Relaxed structures: F-43m GaAs(111)B on P41212 TeO2(100)

8 cells of GaAs(111)B on 3 of TeO2(100), with [10-1] along [001]; the film is strained by +3.5% and −4.9% in the plane and +0.4% along its normal. The learned potential PET-MAD placed the film on the substrate, for up to three pairs of terminations. DFT then relaxed up to 6 Å on each side of the interface, with the rest of the substrate held and the rest of the film rigid, and the same atoms of each slab alone.

The strained slab of F-43m GaAs(111)B alone (56 As and 56 Ga atoms), relaxed in r2SCAN+rVV10:
112
Lattice="0 7.6001 0 -14.3277 0 0 0 0 34.56" pbc="T T F"
Ga -10.79 1.981 6.735
Ga -2.708 0.116 6.886
As -8.462 5.789 7.631
As -4.923 3.937 7.778
As -1.462 1.998 8.028
As -11.964 3.888 7.98
As -12.012 0.193 8.084
As -4.873 0.151 8.121
As -8.656 2.098 8.13
As -1.415 5.896 8.066
Ga -0.047 3.91 8.637
Ga -7.437 0.043 8.712
Ga -10.617 5.846 8.746
Ga -7.187 4.072 8.762
Ga -0.104 0.183 8.91
Ga -3.8 2.185 8.975
Ga -3.794 5.703 8.963
Ga -10.891 2.057 9.274
As -7.213 0.158 11.236
As -0.057 3.951 11.2
As -0.043 0.152 11.349
As -7.234 3.94 11.27
As -10.804 5.851 11.255
As -3.643 2.055 11.389
As -3.644 5.846 11.381
As -10.821 2.053 11.582
Ga -9.546 0.151 12.154
Ga -2.382 0.151 12.154
Ga -13.128 2.051 12.154
Ga -5.964 2.051 12.154
Ga -9.546 3.951 12.154
Ga -2.382 3.951 12.154
Ga -13.128 5.851 12.154
Ga -5.964 5.851 12.154
As -9.594 0.151 14.601
As -2.43 0.151 14.601
As -13.176 2.051 14.601
As -6.012 2.051 14.601
As -9.594 3.951 14.601
As -2.43 3.951 14.601
As -13.176 5.851 14.601
As -6.012 5.851 14.601
Ga -11.934 0.151 15.43
Ga -4.77 0.151 15.43
Ga -8.352 2.051 15.43
Ga -1.188 2.051 15.43
Ga -11.934 3.951 15.43
Ga -4.77 3.951 15.43
Ga -8.352 5.851 15.43
Ga -1.188 5.851 15.43
As -11.982 0.151 17.876
As -4.818 0.151 17.876
As -8.4 2.051 17.876
As -1.236 2.051 17.876
As -11.982 3.951 17.876
As -4.818 3.951 17.876
As -8.4 5.851 17.876
As -1.236 5.851 17.876
Ga -14.322 0.151 18.705
Ga -7.158 0.151 18.705
Ga -10.74 2.051 18.705
Ga -3.576 2.051 18.705
Ga -14.322 3.951 18.705
Ga -7.158 3.951 18.705
Ga -10.74 5.851 18.705
Ga -3.576 5.851 18.705
As -7.206 0.151 21.152
As -0.042 0.151 21.152
As -10.788 2.051 21.152
As -3.624 2.051 21.152
As -7.206 3.951 21.152
As -0.042 3.951 21.152
As -10.788 5.851 21.152
As -3.624 5.851 21.152
Ga -9.546 0.151 21.981
Ga -2.382 0.151 21.981
Ga -13.128 2.051 21.981
Ga -5.964 2.051 21.981
Ga -9.546 3.951 21.981
Ga -2.382 3.951 21.981
Ga -13.128 5.851 21.981
Ga -5.964 5.851 21.981
As -2.346 0.138 24.418
As -9.51 0.159 24.419
As -13.09 2.048 24.41
As -5.914 2.047 24.433
As -9.51 3.938 24.418
As -2.346 3.959 24.419
As -13.078 5.847 24.433
As -5.926 5.848 24.41
Ga -1.095 2.049 25.21
Ga -8.258 5.849 25.21
Ga -4.668 0.133 25.293
Ga -11.834 0.162 25.293
Ga -8.251 2.049 25.293
Ga -11.832 3.933 25.293
Ga -4.67 3.962 25.293
Ga -1.087 5.849 25.293
As -1.061 2.046 27.703
As -8.225 5.846 27.703
As -11.671 0.46 27.766
As -8.444 2.042 27.784
As -11.668 3.624 27.764
As -4.508 4.26 27.766
As -1.28 5.842 27.784
As -4.504 7.425 27.764
Ga -14.038 0.013 27.851
Ga -6.869 0.275 27.851
Ga -3.589 2.042 27.868
Ga -6.874 3.813 27.851
Ga -14.033 4.075 27.851
Ga -10.753 5.841 27.868

The interface (56 As, 56 Ga, 96 O and 48 Te atoms), relaxed in r2SCAN+rVV10:
256
Lattice="0 7.6001 0 -14.3277 0 0 0 0 57.6" pbc="T T F"
Te -9.652 7.51 6.611
Te -4.876 7.51 6.611
Te -0.1 7.51 6.611
O -11.146 6.397 6.786
O -6.37 6.397 6.786
O -1.594 6.397 6.786
O -10.268 1.507 7.348
O -5.492 1.507 7.348
O -0.716 1.507 7.348
O -12.676 4.142 7.582
O -7.9 4.142 7.582
O -3.124 4.142 7.582
O -13.444 6.99 8.17
O -8.668 6.99 8.17
O -3.892 6.99 8.17
Te -12.086 5.553 8.567
Te -7.31 5.553 8.567
Te -2.534 5.553 8.567
Te -11.851 2.028 8.82
Te -7.075 2.028 8.82
Te -2.299 2.028 8.82
O -10.704 3.411 9.404
O -5.928 3.411 9.404
O -1.153 3.411 9.404
O -11.209 0.584 9.909
O -6.433 0.584 9.909
O -1.657 0.584 9.909
O -13.604 5.252 10.002
O -8.828 5.252 10.002
O -4.053 5.252 10.002
O -13.086 2.409 10.465
O -8.31 2.409 10.465
O -3.534 2.409 10.465
Te -14.211 3.823 11.07
Te -9.435 3.823 11.07
Te -4.66 3.823 11.07
Te -9.685 0.014 11.231
Te -4.909 0.014 11.231
Te -0.133 0.014 11.231
O -10.81 6.19 11.78
O -6.035 6.19 11.78
O -1.259 6.19 11.78
O -12.596 4.289 12.331
O -7.82 4.289 12.331
O -3.044 4.289 12.331
O -10.208 1.411 12.408
O -5.432 1.411 12.408
O -0.656 1.411 12.408
O -13.172 7.111 12.906
O -8.396 7.111 12.906
O -3.62 7.111 12.906
Te -12.049 5.7 13.454
Te -7.273 5.7 13.454
Te -2.497 5.7 13.454
Te -11.831 1.9 13.672
Te -7.055 1.9 13.672
Te -2.279 1.9 13.672
O -10.707 3.311 14.22
O -5.931 3.311 14.22
O -1.155 3.311 14.22
O -13.671 5.211 14.719
O -8.895 5.211 14.719
O -4.119 5.211 14.719
O -11.283 0.489 14.796
O -6.507 0.489 14.796
O -1.731 0.489 14.796
O -13.095 2.389 15.295
O -8.319 2.389 15.295
O -3.543 2.389 15.295
Te -14.218 3.8 15.842
Te -9.443 3.8 15.842
Te -4.667 3.8 15.842
Te -9.661 0 16.06
Te -4.885 0 16.06
Te -0.109 0 16.06
O -10.784 6.189 16.608
O -6.008 6.189 16.608
O -1.233 6.189 16.608
O -12.596 4.289 17.106
O -7.82 4.289 17.106
O -3.044 4.289 17.106
O -10.208 1.411 17.184
O -5.432 1.411 17.184
O -0.656 1.411 17.184
O -13.172 7.111 17.682
O -8.396 7.111 17.682
O -3.62 7.111 17.682
Te -12.049 5.7 18.23
Te -7.273 5.7 18.23
Te -2.497 5.7 18.23
Te -11.831 1.9 18.448
Te -7.055 1.9 18.448
Te -2.279 1.9 18.448
O -10.707 3.311 18.995
O -5.931 3.311 18.995
O -1.155 3.311 18.995
O -13.671 5.211 19.494
O -8.895 5.211 19.494
O -4.119 5.211 19.494
O -11.283 0.489 19.572
O -6.507 0.489 19.572
O -1.731 0.489 19.572
O -13.069 2.393 20.112
O -8.293 2.402 20.108
O -3.522 2.4 20.129
Te -9.439 3.805 20.641
Te -14.186 3.816 20.665
Te -4.657 3.815 20.654
Te -9.644 0.028 20.789
Te -0.135 0.003 20.827
Te -4.907 0.018 20.851
O -10.776 6.235 21.427
O -1.263 6.197 21.415
O -5.996 6.196 21.465
O -10.225 1.467 21.838
O -5.52 1.429 21.932
O -0.728 1.425 21.907
O -12.659 4.381 21.967
O -7.884 4.376 21.976
O -3.141 4.389 22.016
O -8.363 7.24 22.436
O -13.22 7.148 22.488
O -3.607 7.224 22.493
Te -11.997 5.831 23.042
Te -7.309 5.815 23.057
Te -2.485 5.825 23.067
Te -11.789 1.725 23.231
Te -7.011 1.806 23.349
Te -2.232 1.77 23.315
O -10.463 3.143 23.687
O -5.653 3.25 23.707
O -0.917 3.24 23.696
O -11.187 0.29 24.176
O -1.64 0.429 24.369
O -6.461 0.484 24.444
O -8.991 5.373 24.386
O -4.062 5.36 24.548
O -13.499 5.198 24.634
O -12.785 2.397 24.978
O -3.206 2.655 25.11
O -7.944 2.82 25.084
Te -9.518 3.796 25.221
Te -14.186 3.603 25.252
Te -4.677 3.768 25.264
As -8.838 1.477 28.023
As -1.637 1.682 28.012
As -1.688 5.262 28.045
As -5.295 7.3 27.994
As -8.793 5.504 28.094
As -12.47 3.523 28.184
Ga -3.735 1.192 29.101
Ga -3.777 5.79 29.136
Ga -7.522 7.324 29.131
Ga -1.019 7.277 29.109
Ga -10.906 1.963 29.158
Ga -8.185 3.463 29.151
Ga -0.453 3.476 29.184
Ga -10.892 5.038 29.183
As -11.197 1.542 31.549
As -4.019 1.631 31.51
As -7.569 3.481 31.524
As -4.031 5.346 31.535
As -0.411 7.278 31.499
As -0.427 3.486 31.598
As -11.179 5.447 31.567
As -7.575 7.296 31.562
Ga -9.933 3.486 32.346
Ga -2.77 7.289 32.338
Ga -13.521 1.583 32.366
Ga -6.332 1.578 32.366
Ga -2.733 3.486 32.375
Ga -13.511 5.383 32.367
Ga -6.35 5.398 32.364
Ga -9.871 7.302 32.38
As -13.468 1.589 34.813
As -6.304 1.589 34.813
As -9.886 3.489 34.813
As -2.722 3.489 34.813
As -13.468 5.389 34.813
As -6.304 5.389 34.813
As -9.886 7.289 34.813
As -2.722 7.289 34.813
Ga -8.645 1.589 35.642
Ga -1.481 1.589 35.642
Ga -12.227 3.489 35.642
Ga -5.063 3.489 35.642
Ga -8.645 5.389 35.642
Ga -1.481 5.389 35.642
Ga -12.227 7.289 35.642
Ga -5.063 7.289 35.642
As -8.692 1.589 38.088
As -1.528 1.589 38.088
As -12.274 3.489 38.088
As -5.11 3.489 38.088
As -8.692 5.389 38.088
As -1.528 5.389 38.088
As -12.274 7.289 38.088
As -5.11 7.289 38.088
Ga -11.033 1.589 38.917
Ga -3.869 1.589 38.917
Ga -7.451 3.489 38.917
Ga -0.287 3.489 38.917
Ga -11.033 5.389 38.917
Ga -3.869 5.389 38.917
Ga -7.451 7.289 38.917
Ga -0.287 7.289 38.917
As -11.08 1.589 41.364
As -3.916 1.589 41.364
As -7.498 3.489 41.364
As -0.335 3.489 41.364
As -11.08 5.389 41.364
As -3.916 5.389 41.364
As -7.498 7.289 41.364
As -0.335 7.289 41.364
Ga -13.421 1.589 42.193
Ga -6.257 1.589 42.193
Ga -9.839 3.489 42.193
Ga -2.675 3.489 42.193
Ga -13.421 5.389 42.193
Ga -6.257 5.389 42.193
Ga -9.839 7.289 42.193
Ga -2.675 7.289 42.193
As -13.468 1.589 44.64
As -6.304 1.589 44.64
As -9.886 3.489 44.64
As -2.722 3.489 44.64
As -13.468 5.389 44.64
As -6.304 5.389 44.64
As -9.886 7.289 44.64
As -2.722 7.289 44.64
Ga -12.215 3.49 45.287
Ga -5.051 7.29 45.287
Ga -8.647 1.585 45.484
Ga -1.483 1.594 45.485
Ga -8.647 5.394 45.485
Ga -1.483 5.385 45.484
Ga -5.028 3.49 45.597
Ga -12.192 7.29 45.597
As -12.22 3.482 47.644
As -5.056 7.282 47.644
As -1.531 1.535 47.995
As -8.694 1.633 47.993
As -8.695 5.335 47.995
As -1.53 5.433 47.993
Ga -0.198 3.484 48.163
Ga -7.362 7.284 48.163
Ga -7.227 3.485 48.347
As -4.822 3.484 48.263
As -11.985 7.284 48.263
Ga -0.063 7.285 48.347
Ga -3.895 1.251 49.103
Ga -11.053 1.916 49.102
Ga -11.059 5.051 49.103
Ga -3.889 5.716 49.102
As -10.887 3.484 50.943
As -3.723 7.284 50.943

The strained slab of F-43m GaAs(111)B alone (56 As and 56 Ga atoms), relaxed in r2SCAN+rVV10:
112
Lattice="0 7.6001 0 -14.3277 0 0 0 0 36" pbc="T T F"
As -8.825 1.468 6.571
As -1.663 1.675 6.571
As -12.476 3.472 6.615
As -1.663 5.268 6.571
As -8.825 5.475 6.571
As -5.313 7.272 6.612
Ga -3.754 1.188 7.673
Ga -10.916 1.955 7.674
Ga -8.185 3.471 7.671
Ga -0.42 3.472 7.685
Ga -10.916 4.988 7.673
Ga -3.754 5.755 7.673
Ga -7.583 7.272 7.685
Ga -1.024 7.272 7.67
As -7.569 3.472 10.049
As -0.406 7.272 10.048
As -11.187 1.526 10.071
As -4.022 1.619 10.07
As -0.418 3.472 10.109
As -4.023 5.325 10.071
As -11.187 5.419 10.071
As -7.582 7.272 10.109
Ga -13.509 1.58 10.898
Ga -6.344 1.564 10.898
Ga -9.931 3.472 10.875
Ga -2.717 3.472 10.91
Ga -13.508 5.364 10.898
Ga -6.344 5.38 10.898
Ga -9.881 7.272 10.91
Ga -2.768 7.272 10.874
As -13.464 1.573 13.346
As -6.3 1.573 13.346
As -9.882 3.473 13.346
As -2.718 3.473 13.346
As -13.464 5.373 13.346
As -6.3 5.373 13.346
As -9.882 7.273 13.346
As -2.718 7.273 13.346
Ga -8.641 1.573 14.175
Ga -1.477 1.573 14.175
Ga -12.223 3.473 14.175
Ga -5.059 3.473 14.175
Ga -8.641 5.373 14.175
Ga -1.477 5.373 14.175
Ga -12.223 7.273 14.175
Ga -5.059 7.273 14.175
As -8.688 1.573 16.621
As -1.524 1.573 16.621
As -12.27 3.473 16.621
As -5.106 3.473 16.621
As -8.688 5.373 16.621
As -1.524 5.373 16.621
As -12.27 7.273 16.621
As -5.106 7.273 16.621
Ga -11.029 1.573 17.45
Ga -3.865 1.573 17.45
Ga -7.447 3.473 17.45
Ga -0.283 3.473 17.45
Ga -11.029 5.373 17.45
Ga -3.865 5.373 17.45
Ga -7.447 7.273 17.45
Ga -0.283 7.273 17.45
As -11.076 1.573 19.897
As -3.913 1.573 19.897
As -7.494 3.473 19.897
As -0.33 3.473 19.897
As -11.076 5.373 19.897
As -3.913 5.373 19.897
As -7.494 7.273 19.897
As -0.33 7.273 19.897
Ga -13.417 1.573 20.726
Ga -6.253 1.573 20.726
Ga -9.835 3.473 20.726
Ga -2.671 3.473 20.726
Ga -13.417 5.373 20.726
Ga -6.253 5.373 20.726
Ga -9.835 7.273 20.726
Ga -2.671 7.273 20.726
As -13.464 1.573 23.172
As -6.3 1.573 23.172
As -9.882 3.473 23.172
As -2.718 3.473 23.172
As -13.464 5.373 23.172
As -6.3 5.373 23.172
As -9.882 7.273 23.172
As -2.718 7.273 23.172
Ga -12.211 3.473 23.82
Ga -5.047 7.273 23.82
Ga -8.643 1.568 24.017
Ga -1.479 1.578 24.018
Ga -8.643 5.378 24.018
Ga -1.479 5.368 24.017
Ga -5.024 3.473 24.13
Ga -12.188 7.273 24.13
As -12.216 3.466 26.176
As -5.052 7.266 26.176
As -1.527 1.519 26.529
As -8.69 1.616 26.525
As -8.691 5.319 26.529
As -1.526 5.416 26.525
Ga -0.194 3.468 26.695
Ga -7.358 7.268 26.695
As -4.818 3.467 26.796
As -11.981 7.268 26.796
Ga -7.223 3.468 26.88
Ga -0.059 7.268 26.88
Ga -3.891 1.235 27.636
Ga -11.049 1.9 27.634
Ga -11.055 5.035 27.636
Ga -3.885 5.7 27.634
As -10.883 3.468 29.476
As -3.719 7.268 29.476
